Relaxed structures from a DFT study of these cases:
- a 2-atom Cu cluster on α-cristobalite SiO2(101) with 4.9 F per nm²
- a single Cu adatom on α-cristobalite SiO2(101) with 4.9 F per nm²
- a 3-atom Cu cluster on α-cristobalite SiO2(101) with 4.9 F per nm²
- a 4-atom Cu cluster on α-cristobalite SiO2(101) with 4.9 F per nm²
- a 5-atom Cu cluster on α-cristobalite SiO2(101) with 4.9 F per nm²
- a 6-atom Cu cluster on α-cristobalite SiO2(101) with 4.9 F per nm²

They can include metastable forms and reference structures, such as a clean host or a free molecule. Learned potentials proposed many of the starting structures, and made any amorphous part.

A slab (Cu5F8H8O56Si32, net moment 1 μB), relaxed in rev-vdW-DF2 with the first 40 atoms held:
109
Lattice="12.8567 0 0 -2.0524 12.6918 0 0 0 26.7" pbc="T T F"
H 7.08 2.814 2
H 3.353 5.987 2
H -0.375 9.16 2
H 8.755 12.333 2
H 1.73 0.184 2.474
H 10.859 3.357 2.474
H 7.132 6.53 2.474
H 3.405 9.703 2.474
O 5.86 1.102 3.332
O 2.133 4.275 3.332
O 11.262 7.448 3.332
O 7.535 10.621 3.332
Si 6.589 2.542 3.355
Si 2.862 5.715 3.355
Si -0.866 8.888 3.355
Si 8.264 12.061 3.355
Si 2.254 0.294 3.843
O 9.267 0.518 3.774
Si 11.383 3.467 3.843
O 5.539 3.691 3.774
Si 7.656 6.64 3.843
O 1.812 6.864 3.774
Si 3.929 9.813 3.843
O 10.941 10.037 3.774
O 0 2.816 3.898
O 9.129 5.989 3.898
O 5.402 9.162 3.898
O 1.675 12.335 3.898
Si 5.232 0.017 4.345
O 2.383 1.84 4.29
Si 1.505 3.19 4.345
O 11.512 5.013 4.29
Si 10.634 6.363 4.345
O 7.785 8.186 4.29
Si 6.907 9.536 4.345
O 4.058 11.359 4.29
O 7.806 2.578 4.414
O 4.078 5.75 4.414
O 0.351 8.923 4.414
O 9.48 12.096 4.414
Si 9.105 1.714 4.864
O 10.415 2.674 4.892
Si 5.377 4.887 4.867
O 6.689 5.844 4.893
Si 1.65 8.061 4.867
O 2.96 9.021 4.89
Si 10.779 11.234 4.865
O -0.767 12.194 4.891
O 5.289 0.645 5.842
O 1.527 3.83 5.843
O 10.66 6.998 5.845
O 6.943 10.194 5.835
O 8.883 1.116 6.356
O 5.168 4.292 6.373
O 1.439 7.463 6.36
O 10.564 10.636 6.357
Si 4.691 0.406 7.329
O 0.191 2.133 7.341
Si 0.939 3.575 7.335
O 9.32 5.297 7.331
Si 10.075 6.74 7.337
O 5.593 8.474 7.267
Si 6.346 9.916 7.319
O 1.841 11.683 7.348
O 3.678 1.635 7.651
O -0.102 4.753 7.732
O 9.02 7.911 7.723
O 5.29 11.085 7.72
O 10.962 0.589 7.936
Si 9.493 1.275 7.858
Si 5.785 4.49 7.865
Si 2.04 7.645 7.866
Si -1.692 10.802 7.863
O 7.236 3.783 7.988
O 3.51 6.96 7.957
O -0.223 10.116 7.952
O 2.217 9.216 8.248
O 9.667 2.84 8.262
O 5.94 6.053 8.26
Si 5.024 7.391 8.335
O -1.514 12.369 8.264
O 5.876 0.445 8.437
Si 12.472 1.002 8.353
O 2.148 3.621 8.423
Si 8.767 4.179 8.365
O 11.27 6.788 8.433
O 7.537 9.951 8.423
Si 1.288 10.537 8.357
Si 3.445 2.744 8.808
Si -0.267 5.938 8.838
Si 8.852 9.095 8.828
Si 5.134 12.264 8.832
O 8.494 0.524 8.886
O 4.759 3.738 8.924
O 1.03 6.904 8.891
O 10.155 10.055 8.883
F 12.514 1.574 9.83
F 8.867 4.755 9.836
F 5.119 8.059 9.768
F 1.342 11.099 9.836
F 3.254 2.012 10.191
F -0.473 5.312 10.273
F 8.648 8.473 10.264
F 4.926 11.64 10.266
Cu 4.876 4.495 10.857
Cu 2.897 5.267 12.022
Cu 6.774 4.665 12.32
Cu 5.031 6.306 12.298
Cu 4.616 3.992 13.12

A slab (Cu6F8H8O56Si32), relaxed in r2SCAN+rVV10 with the first 40 atoms held:
110
Lattice="12.8567 0 0 -2.0524 12.6918 0 0 0 26.7" pbc="T T F"
H 7.08 2.814 2
H 3.353 5.987 2
H -0.375 9.16 2
H 8.755 12.333 2
H 1.73 0.184 2.474
H 10.859 3.357 2.474
H 7.132 6.53 2.474
H 3.405 9.703 2.474
O 5.86 1.102 3.332
O 2.133 4.275 3.332
O 11.262 7.448 3.332
O 7.535 10.621 3.332
Si 6.589 2.542 3.355
Si 2.862 5.715 3.355
Si -0.866 8.888 3.355
Si 8.264 12.061 3.355
Si 2.254 0.294 3.843
O 9.267 0.518 3.774
Si 11.383 3.467 3.843
O 5.539 3.691 3.774
Si 7.656 6.64 3.843
O 1.812 6.864 3.774
Si 3.929 9.813 3.843
O 10.941 10.037 3.774
O 0 2.816 3.898
O 9.129 5.989 3.898
O 5.402 9.162 3.898
O 1.675 12.335 3.898
Si 5.232 0.017 4.345
O 2.383 1.84 4.29
Si 1.505 3.19 4.345
O 11.512 5.013 4.29
Si 10.634 6.363 4.345
O 7.785 8.186 4.29
Si 6.907 9.536 4.345
O 4.058 11.359 4.29
O 7.806 2.578 4.414
O 4.078 5.75 4.414
O 0.351 8.923 4.414
O 9.48 12.096 4.414
Si 9.103 1.718 4.844
Si 1.647 8.064 4.845
Si 10.778 11.238 4.844
O 10.408 2.672 4.867
Si 5.379 4.892 4.85
O 6.681 5.849 4.864
O 2.953 9.017 4.867
O -0.774 12.192 4.867
O 5.267 0.642 5.832
O 1.529 3.815 5.836
O 10.667 6.998 5.834
O 6.936 10.173 5.833
O 8.893 1.109 6.322
O 5.206 4.305 6.341
O 1.423 7.472 6.328
O 10.572 10.64 6.329
Si 4.694 0.361 7.313
O 0.217 2.096 7.305
Si 0.967 3.528 7.32
O 9.38 5.259 7.283
Si 10.113 6.697 7.319
O 5.636 8.433 7.263
Si 6.366 9.874 7.313
O 1.904 11.613 7.301
O 3.636 1.511 7.7
O -0.077 4.687 7.737
Si 9.503 1.255 7.812
Si 5.786 4.454 7.849
Si 2.043 7.617 7.814
O 9.058 7.841 7.752
Si -1.676 10.79 7.819
O 5.322 11.023 7.752
O 10.971 0.587 7.883
O 7.267 3.819 7.95
O 3.512 6.956 7.852
O -0.209 10.126 7.895
O 9.663 2.808 8.217
O 2.192 9.168 8.238
O -1.533 12.341 8.242
Si 12.475 0.981 8.302
Si 8.795 4.158 8.308
O 5.9 6.012 8.264
Si 5.01 7.348 8.283
Si 1.303 10.505 8.302
O 5.902 0.394 8.383
O 2.172 3.556 8.39
O 11.317 6.735 8.394
O 7.575 9.893 8.388
O 8.517 0.486 8.825
Si 3.482 2.705 8.781
O 4.79 3.632 8.803
Si -0.229 5.892 8.8
O 1.067 6.843 8.833
Si 8.893 9.066 8.786
O 10.188 10.014 8.825
Si 5.156 12.244 8.8
F 5.011 8.036 9.702
F 12.505 1.555 9.764
F 8.966 4.742 9.76
F 1.344 11.081 9.764
F 3.264 2.051 10.194
F -0.415 5.31 10.245
F 4.953 11.679 10.249
F 8.706 8.503 10.252
Cu 3.033 5.327 11.535
Cu 7.386 6.823 11.56
Cu 4.753 3.794 11.746
Cu 5.2 6.106 11.703
Cu 6.522 2.308 11.825
Cu 6.981 4.568 11.806

A slab (Cu6F8H8O56Si32), relaxed in r2SCAN+rVV10 with the first 40 atoms held:
110
Lattice="12.8567 0 0 -2.0524 12.6918 0 0 0 26.7" pbc="T T F"
H 7.08 2.814 2
H 3.353 5.987 2
H -0.375 9.16 2
H 8.755 12.333 2
H 1.73 0.184 2.474
H 10.859 3.357 2.474
H 7.132 6.53 2.474
H 3.405 9.703 2.474
O 5.86 1.102 3.332
O 2.133 4.275 3.332
O 11.262 7.448 3.332
O 7.535 10.621 3.332
Si 6.589 2.542 3.355
Si 2.862 5.715 3.355
Si -0.866 8.888 3.355
Si 8.264 12.061 3.355
Si 2.254 0.294 3.843
O 9.267 0.518 3.774
Si 11.383 3.467 3.843
O 5.539 3.691 3.774
Si 7.656 6.64 3.843
O 1.812 6.864 3.774
Si 3.929 9.813 3.843
O 10.941 10.037 3.774
O 0 2.816 3.898
O 9.129 5.989 3.898
O 5.402 9.162 3.898
O 1.675 12.335 3.898
Si 5.232 0.017 4.345
O 2.383 1.84 4.29
Si 1.505 3.19 4.345
O 11.512 5.013 4.29
Si 10.634 6.363 4.345
O 7.785 8.186 4.29
Si 6.907 9.536 4.345
O 4.058 11.359 4.29
O 7.806 2.578 4.414
O 4.078 5.75 4.414
O 0.351 8.923 4.414
O 9.48 12.096 4.414
Si 9.103 1.718 4.846
Si 5.376 4.891 4.848
Si 1.649 8.064 4.849
Si 10.778 11.237 4.846
O 10.408 2.673 4.868
O 6.682 5.844 4.867
O 2.952 9.021 4.866
O -0.775 12.193 4.867
O 5.261 0.635 5.837
O 1.532 3.818 5.835
O 10.655 6.981 5.838
O 6.955 10.204 5.817
O 8.894 1.131 6.334
O 5.169 4.307 6.337
O 1.455 7.471 6.337
O 10.577 10.645 6.333
O 5.625 8.436 7.151
Si 4.684 0.375 7.321
O 0.202 2.114 7.308
Si 0.96 3.543 7.317
O 9.363 5.27 7.343
Si 10.096 6.712 7.327
Si 6.355 9.877 7.277
O 1.851 11.651 7.328
O 3.665 1.562 7.706
O -0.074 4.713 7.724
O 9.044 7.866 7.726
O 5.295 11.017 7.707
Si 9.484 1.268 7.834
Si 5.767 4.474 7.833
Si 2.052 7.642 7.835
Si -1.701 10.8 7.835
O 10.958 0.615 7.912
O 7.232 3.803 7.918
O 3.525 6.992 7.923
O -0.235 10.134 7.941
O 5.925 6.035 8.22
Si 5.052 7.384 8.238
O 2.187 9.202 8.227
O -1.548 12.358 8.243
Si 12.468 1 8.311
O 9.619 2.817 8.274
Si 8.743 4.163 8.335
Si 1.28 10.523 8.326
O 5.892 0.383 8.393
O 2.161 3.568 8.394
O 11.308 6.766 8.391
O 7.536 9.886 8.378
O 8.499 0.466 8.823
Si 3.486 2.744 8.795
O 4.777 3.7 8.84
Si -0.24 5.917 8.789
O 1.052 6.869 8.834
Si 8.86 9.069 8.789
O 10.143 10.039 8.829
Si 5.144 12.214 8.782
F 5.216 8.127 9.616
F 12.526 1.584 9.773
F 8.781 4.738 9.803
F 1.35 11.077 9.8
F 3.281 2.083 10.207
F -0.467 5.303 10.22
F 8.663 8.473 10.226
F 4.939 11.61 10.215
Cu 2.011 4.468 11.409
Cu 4.209 5.104 11.649
Cu 2.462 6.703 11.695
Cu 6.387 5.82 11.854
Cu 2.976 8.928 11.955
Cu 4.691 7.377 12.063

A slab (Cu6F8H8O56Si32), relaxed in r2SCAN+rVV10 with the first 40 atoms held:
110
Lattice="12.8567 0 0 -2.0524 12.6918 0 0 0 26.7" pbc="T T F"
H 7.08 2.814 2
H 3.353 5.987 2
H -0.375 9.16 2
H 8.755 12.333 2
H 1.73 0.184 2.474
H 10.859 3.357 2.474
H 7.132 6.53 2.474
H 3.405 9.703 2.474
O 5.86 1.102 3.332
O 2.133 4.275 3.332
O 11.262 7.448 3.332
O 7.535 10.621 3.332
Si 6.589 2.542 3.355
Si 2.862 5.715 3.355
Si -0.866 8.888 3.355
Si 8.264 12.061 3.355
Si 2.254 0.294 3.843
O 9.267 0.518 3.774
Si 11.383 3.467 3.843
O 5.539 3.691 3.774
Si 7.656 6.64 3.843
O 1.812 6.864 3.774
Si 3.929 9.813 3.843
O 10.941 10.037 3.774
O 0 2.816 3.898
O 9.129 5.989 3.898
O 5.402 9.162 3.898
O 1.675 12.335 3.898
Si 5.232 0.017 4.345
O 2.383 1.84 4.29
Si 1.505 3.19 4.345
O 11.512 5.013 4.29
Si 10.634 6.363 4.345
O 7.785 8.186 4.29
Si 6.907 9.536 4.345
O 4.058 11.359 4.29
O 7.806 2.578 4.414
O 4.078 5.75 4.414
O 0.351 8.923 4.414
O 9.48 12.096 4.414
Si 9.103 1.719 4.845
Si 5.376 4.891 4.845
Si 1.649 8.063 4.849
Si 10.778 11.238 4.847
O 10.408 2.674 4.866
O 6.681 5.846 4.866
O 2.954 9.017 4.866
O -0.775 12.193 4.864
O 5.261 0.662 5.827
O 1.556 3.811 5.831
O 10.652 6.998 5.831
O 6.946 10.179 5.827
O 8.896 1.132 6.332
O 5.168 4.305 6.332
O 1.457 7.463 6.342
O 10.576 10.649 6.333
Si 4.671 0.412 7.308
O 0.168 2.191 7.349
Si 0.971 3.591 7.315
O 9.335 5.325 7.348
Si 10.08 6.758 7.319
O 5.595 8.491 7.271
Si 6.355 9.92 7.304
O 1.83 11.693 7.28
O -0.029 4.82 7.629
O 3.658 1.603 7.704
O 9.054 7.935 7.714
O 5.315 11.088 7.692
Si 9.481 1.302 7.83
Si 5.764 4.48 7.826
Si 2.057 7.688 7.827
Si -1.698 10.843 7.832
O 10.951 0.643 7.923
O 7.231 3.817 7.911
O -0.237 10.172 7.942
O 3.513 7.013 7.967
O 9.632 2.86 8.23
O 5.921 6.043 8.209
O 2.183 9.255 8.163
O -1.543 12.407 8.202
Si 12.459 1.038 8.324
Si 8.739 4.194 8.328
Si 5.044 7.382 8.299
Si 1.277 10.58 8.309
O 5.87 0.415 8.389
O 2.161 3.624 8.401
O 11.3 6.809 8.377
O 7.54 9.938 8.398
O 8.477 0.542 8.832
Si 3.476 2.78 8.799
O 4.768 3.739 8.847
Si -0.265 5.94 8.76
Si 8.871 9.123 8.796
O 10.144 10.102 8.839
Si 5.136 12.271 8.781
O 1.038 6.926 8.862
F 1.38 11.186 9.75
F 12.512 1.572 9.799
F 8.783 4.742 9.799
F 5.204 7.987 9.752
F -0.486 5.217 10.13
F 3.278 2.157 10.219
F 8.687 8.51 10.226
F 4.947 11.643 10.204
Cu 1.349 7.629 10.809
Cu 3.425 8.636 11.398
Cu -0.541 8.479 11.969
Cu 2.786 6.512 12.373
Cu 0.488 6.445 12.732
Cu 1.618 8.582 12.843

A slab (Cu6F8H8O56Si32), relaxed in r2SCAN+rVV10 with the first 40 atoms held:
110
Lattice="12.8567 0 0 -2.0524 12.6918 0 0 0 26.7" pbc="T T F"
H 7.08 2.814 2
H 3.353 5.987 2
H -0.375 9.16 2
H 8.755 12.333 2
H 1.73 0.184 2.474
H 10.859 3.357 2.474
H 7.132 6.53 2.474
H 3.405 9.703 2.474
O 5.86 1.102 3.332
O 2.133 4.275 3.332
O 11.262 7.448 3.332
O 7.535 10.621 3.332
Si 6.589 2.542 3.355
Si 2.862 5.715 3.355
Si -0.866 8.888 3.355
Si 8.264 12.061 3.355
Si 2.254 0.294 3.843
O 9.267 0.518 3.774
Si 11.383 3.467 3.843
O 5.539 3.691 3.774
Si 7.656 6.64 3.843
O 1.812 6.864 3.774
Si 3.929 9.813 3.843
O 10.941 10.037 3.774
O 0 2.816 3.898
O 9.129 5.989 3.898
O 5.402 9.162 3.898
O 1.675 12.335 3.898
Si 5.232 0.017 4.345
O 2.383 1.84 4.29
Si 1.505 3.19 4.345
O 11.512 5.013 4.29
Si 10.634 6.363 4.345
O 7.785 8.186 4.29
Si 6.907 9.536 4.345
O 4.058 11.359 4.29
O 7.806 2.578 4.414
O 4.078 5.75 4.414
O 0.351 8.923 4.414
O 9.48 12.096 4.414
Si 9.104 1.719 4.844
Si 5.375 4.89 4.843
Si 10.776 11.237 4.844
O 10.408 2.673 4.866
O 6.679 5.845 4.866
Si 1.652 8.065 4.851
O 2.953 9.024 4.863
O -0.774 12.189 4.866
O 5.263 0.654 5.834
O 1.538 3.811 5.835
O 10.661 6.985 5.837
O 6.939 10.171 5.834
O 8.901 1.12 6.328
O 5.168 4.276 6.318
O 1.487 7.478 6.342
O 10.544 10.642 6.323
O 1.882 11.609 7.242
Si 4.677 0.351 7.307
O 0.207 2.097 7.295
Si 0.957 3.531 7.312
O 9.326 5.27 7.291
Si 10.087 6.697 7.318
O 5.627 8.434 7.263
Si 6.375 9.864 7.313
O 3.641 1.507 7.743
O -0.091 4.69 7.699
O 9.05 7.862 7.727
O 5.326 11.015 7.749
Si 9.498 1.276 7.821
Si 5.768 4.428 7.81
Si -1.7 10.789 7.811
O 10.961 0.605 7.915
O 7.234 3.757 7.897
Si 2.05 7.638 7.856
O -0.235 10.121 7.851
O 3.528 7.002 7.984
O 9.644 2.828 8.237
O 5.927 5.984 8.201
O -1.543 12.342 8.225
Si 12.477 0.986 8.303
Si 8.741 4.157 8.298
Si 5.065 7.335 8.304
O 2.16 9.199 8.257
Si 1.262 10.528 8.271
O 5.876 0.354 8.394
O 2.159 3.555 8.388
O 11.282 6.715 8.399
O 7.568 9.892 8.397
O 8.492 0.506 8.821
Si 3.473 2.722 8.797
O 4.774 3.667 8.82
Si -0.253 5.88 8.784
O 1.039 6.827 8.803
Si 8.888 9.059 8.797
O 10.174 10.023 8.829
Si 5.156 12.239 8.779
F 5.288 7.926 9.747
F 1.26 11.228 9.684
F 12.542 1.558 9.765
F 8.788 4.739 9.757
F 3.283 2.148 10.242
F -0.453 5.23 10.199
F 8.707 8.47 10.238
F 4.98 11.673 10.252
Cu 3.702 10.087 11.407
Cu 3.353 7.825 11.729
Cu -0.609 8.497 11.687
Cu 1.55 9.32 11.733
Cu 2.943 5.552 11.785
Cu 1.147 7.002 11.785

A slab (Cu6F8H8O56Si32), relaxed in r2SCAN+rVV10 with the first 40 atoms held:
110
Lattice="12.8567 0 0 -2.0524 12.6918 0 0 0 26.7" pbc="T T F"
H 7.08 2.814 2
H 3.353 5.987 2
H -0.375 9.16 2
H 8.755 12.333 2
H 1.73 0.184 2.474
H 10.859 3.357 2.474
H 7.132 6.53 2.474
H 3.405 9.703 2.474
O 5.86 1.102 3.332
O 2.133 4.275 3.332
O 11.262 7.448 3.332
O 7.535 10.621 3.332
Si 6.589 2.542 3.355
Si 2.862 5.715 3.355
Si -0.866 8.888 3.355
Si 8.264 12.061 3.355
Si 2.254 0.294 3.843
O 9.267 0.518 3.774
Si 11.383 3.467 3.843
O 5.539 3.691 3.774
Si 7.656 6.64 3.843
O 1.812 6.864 3.774
Si 3.929 9.813 3.843
O 10.941 10.037 3.774
O 0 2.816 3.898
O 9.129 5.989 3.898
O 5.402 9.162 3.898
O 1.675 12.335 3.898
Si 5.232 0.017 4.345
O 2.383 1.84 4.29
Si 1.505 3.19 4.345
O 11.512 5.013 4.29
Si 10.634 6.363 4.345
O 7.785 8.186 4.29
Si 6.907 9.536 4.345
O 4.058 11.359 4.29
O 7.806 2.578 4.414
O 4.078 5.75 4.414
O 0.351 8.923 4.414
O 9.48 12.096 4.414
Si 9.103 1.718 4.844
Si 1.647 8.065 4.845
Si 10.778 11.238 4.844
O 10.407 2.672 4.866
Si 5.38 4.892 4.851
O 6.68 5.85 4.862
O 2.953 9.017 4.866
O -0.774 12.192 4.866
O 5.265 0.64 5.834
O 1.53 3.811 5.837
O 10.665 6.998 5.834
O 6.94 10.172 5.834
O 8.891 1.107 6.32
O 5.213 4.308 6.343
O 1.416 7.475 6.327
O 10.574 10.642 6.328
O 5.627 8.424 7.242
Si 4.689 0.35 7.312
O 0.209 2.087 7.294
Si 0.963 3.518 7.319
O 9.373 5.25 7.267
Si 10.11 6.687 7.315
Si 6.36 9.863 7.308
O 1.899 11.603 7.291
O 3.634 1.5 7.709
O -0.079 4.676 7.736
O 5.318 11.012 7.748
Si 9.496 1.25 7.811
O 3.501 6.954 7.846
Si 2.033 7.615 7.814
O 9.054 7.827 7.757
Si -1.682 10.791 7.821
O 10.964 0.583 7.885
Si 5.78 4.458 7.856
O -0.216 10.126 7.903
O 7.262 3.828 7.972
O 9.653 2.803 8.216
O 2.181 9.164 8.244
O -1.542 12.34 8.249
Si 12.468 0.98 8.3
Si 8.796 4.158 8.306
O 5.886 6.016 8.272
Si 4.998 7.351 8.273
Si 1.298 10.504 8.303
O 5.894 0.376 8.385
O 2.163 3.538 8.394
O 11.31 6.719 8.394
O 7.561 9.87 8.392
O 8.508 0.481 8.82
Si 3.479 2.696 8.787
O 4.779 3.633 8.801
Si -0.234 5.88 8.8
O 1.059 6.834 8.829
Si 8.889 9.057 8.782
O 10.178 10.009 8.819
Si 5.153 12.231 8.798
F 8.996 4.754 9.75
F 4.996 8.062 9.68
F 12.5 1.567 9.757
F 1.349 11.093 9.759
F 3.272 2.054 10.204
F -0.418 5.299 10.244
F 4.957 11.663 10.246
F 8.71 8.499 10.256
Cu 7.425 6.905 11.47
Cu 3.084 5.381 11.579
Cu 5.25 6.175 11.724
Cu 4.818 3.868 11.779
Cu 7.034 4.658 11.822
Cu 6.593 2.394 11.873

A slab (Cu6F8H8O56Si32), relaxed in r2SCAN+rVV10 with the first 40 atoms held:
110
Lattice="12.8567 0 0 -2.0524 12.6918 0 0 0 26.7" pbc="T T F"
H 7.08 2.814 2
H 3.353 5.987 2
H -0.375 9.16 2
H 8.755 12.333 2
H 1.73 0.184 2.474
H 10.859 3.357 2.474
H 7.132 6.53 2.474
H 3.405 9.703 2.474
O 5.86 1.102 3.332
O 2.133 4.275 3.332
O 11.262 7.448 3.332
O 7.535 10.621 3.332
Si 6.589 2.542 3.355
Si 2.862 5.715 3.355
Si -0.866 8.888 3.355
Si 8.264 12.061 3.355
Si 2.254 0.294 3.843
O 9.267 0.518 3.774
Si 11.383 3.467 3.843
O 5.539 3.691 3.774
Si 7.656 6.64 3.843
O 1.812 6.864 3.774
Si 3.929 9.813 3.843
O 10.941 10.037 3.774
O 0 2.816 3.898
O 9.129 5.989 3.898
O 5.402 9.162 3.898
O 1.675 12.335 3.898
Si 5.232 0.017 4.345
O 2.383 1.84 4.29
Si 1.505 3.19 4.345
O 11.512 5.013 4.29
Si 10.634 6.363 4.345
O 7.785 8.186 4.29
Si 6.907 9.536 4.345
O 4.058 11.359 4.29
O 7.806 2.578 4.414
O 4.078 5.75 4.414
O 0.351 8.923 4.414
O 9.48 12.096 4.414
Si 9.103 1.719 4.845
Si 5.375 4.89 4.848
Si 1.649 8.065 4.847
Si 10.777 11.238 4.845
O 10.408 2.674 4.866
O 6.681 5.842 4.866
O 2.952 9.02 4.864
O -0.775 12.193 4.864
O 5.285 0.636 5.832
O 1.526 3.822 5.833
O 10.661 6.987 5.835
O 6.95 10.198 5.818
O 8.894 1.135 6.333
O 5.179 4.292 6.341
O 1.442 7.481 6.336
O 10.572 10.65 6.332
O 5.599 8.488 7.215
Si 4.697 0.402 7.312
O 0.196 2.146 7.33
Si 0.953 3.572 7.318
O 9.344 5.307 7.341
Si 10.096 6.739 7.325
Si 6.355 9.914 7.291
O 1.841 11.693 7.332
O 3.7 1.628 7.64
O -0.069 4.751 7.72
O 9.057 7.907 7.713
O 5.318 11.081 7.701
Si 9.486 1.291 7.83
Si 5.781 4.51 7.825
Si 2.045 7.668 7.827
Si -1.7 10.821 7.83
O 10.956 0.634 7.911
O 3.515 7.015 7.906
O -0.234 10.157 7.926
O 7.234 3.829 7.956
O 9.632 2.847 8.242
O 5.921 6.074 8.169
O 2.181 9.229 8.213
O -1.547 12.38 8.226
Si 12.464 1.018 8.319
Si 8.757 4.189 8.337
Si 5.029 7.413 8.279
Si 1.275 10.553 8.322
O 5.887 0.42 8.399
O 2.166 3.605 8.385
O 11.304 6.782 8.395
O 7.546 9.924 8.38
O 8.493 0.526 8.835
Si 3.467 2.75 8.768
Si -0.237 5.945 8.796
O 1.055 6.902 8.843
Si 8.866 9.099 8.788
O 10.15 10.067 8.833
Si 5.148 12.261 8.792
O 4.767 3.741 8.861
F 5.151 8.101 9.682
F 12.514 1.577 9.786
F 8.851 4.752 9.809
F 1.334 11.103 9.791
F 3.273 2.035 10.145
F -0.43 5.341 10.229
F 8.675 8.488 10.218
F 4.95 11.648 10.216
Cu 4.86 4.611 10.749
Cu 2.93 5.925 11.266
Cu 6.929 5.523 11.511
Cu 4.895 6.027 12.514
Cu 3.499 4.032 12.634
Cu 5.811 3.795 12.778

A slab (Cu6F8H8O56Si32), relaxed in r2SCAN+rVV10 with the first 40 atoms held:
110
Lattice="12.8567 0 0 -2.0524 12.6918 0 0 0 26.7" pbc="T T F"
H 7.08 2.814 2
H 3.353 5.987 2
H -0.375 9.16 2
H 8.755 12.333 2
H 1.73 0.184 2.474
H 10.859 3.357 2.474
H 7.132 6.53 2.474
H 3.405 9.703 2.474
O 5.86 1.102 3.332
O 2.133 4.275 3.332
O 11.262 7.448 3.332
O 7.535 10.621 3.332
Si 6.589 2.542 3.355
Si 2.862 5.715 3.355
Si -0.866 8.888 3.355
Si 8.264 12.061 3.355
Si 2.254 0.294 3.843
O 9.267 0.518 3.774
Si 11.383 3.467 3.843
O 5.539 3.691 3.774
Si 7.656 6.64 3.843
O 1.812 6.864 3.774
Si 3.929 9.813 3.843
O 10.941 10.037 3.774
O 0 2.816 3.898
O 9.129 5.989 3.898
O 5.402 9.162 3.898
O 1.675 12.335 3.898
Si 5.232 0.017 4.345
O 2.383 1.84 4.29
Si 1.505 3.19 4.345
O 11.512 5.013 4.29
Si 10.634 6.363 4.345
O 7.785 8.186 4.29
Si 6.907 9.536 4.345
O 4.058 11.359 4.29
O 7.806 2.578 4.414
O 4.078 5.75 4.414
O 0.351 8.923 4.414
O 9.48 12.096 4.414
Si 9.103 1.718 4.845
Si 5.376 4.89 4.848
Si 1.649 8.065 4.847
Si 10.778 11.238 4.846
O 10.408 2.673 4.866
O 6.681 5.843 4.866
O 2.952 9.02 4.864
O -0.775 12.193 4.865
O 5.284 0.638 5.831
O 1.525 3.824 5.832
O 10.665 6.992 5.833
O 6.945 10.192 5.821
O 8.894 1.134 6.333
O 5.181 4.29 6.34
O 1.445 7.478 6.334
O 10.571 10.65 6.332
O 5.579 8.504 7.238
Si 4.696 0.412 7.313
O 0.196 2.153 7.339
Si 0.95 3.581 7.318
O 9.331 5.315 7.321
Si 10.089 6.745 7.318
Si 6.349 9.923 7.297
O 1.837 11.706 7.342
O 3.7 1.641 7.635
O -0.071 4.761 7.716
O 9.051 7.916 7.703
O 5.322 11.101 7.7
Si 9.487 1.299 7.828
Si 5.783 4.513 7.824
Si 2.038 7.672 7.828
Si -1.702 10.823 7.83
O 10.955 0.638 7.914
O 3.504 7.009 7.923
O -0.235 10.16 7.929
O 7.235 3.832 7.963
O 9.638 2.858 8.229
O 5.918 6.08 8.162
O 2.183 9.235 8.205
O -1.548 12.382 8.226
Si 12.464 1.02 8.323
Si 8.76 4.198 8.327
Si 5.018 7.412 8.29
Si 1.275 10.556 8.322
O 5.885 0.435 8.402
O 2.165 3.619 8.383
O 11.286 6.777 8.4
O 7.541 9.93 8.385
O 8.491 0.545 8.841
Si 3.464 2.762 8.765
Si -0.246 5.952 8.796
O 1.035 6.922 8.842
Si 8.862 9.102 8.785
O 10.147 10.07 8.835
Si 5.148 12.278 8.793
O 4.765 3.75 8.861
F 5.137 8.072 9.707
F 12.511 1.572 9.793
F 8.873 4.769 9.794
F 1.333 11.097 9.795
F 3.265 2.04 10.138
F -0.431 5.343 10.228
F 8.674 8.483 10.212
F 4.949 11.66 10.216
Cu 4.914 4.596 10.76
Cu 6.967 5.557 11.488
Cu 2.954 5.756 11.46
Cu 4.968 5.861 12.634
Cu 6.011 3.678 12.68
Cu 3.685 3.806 12.675
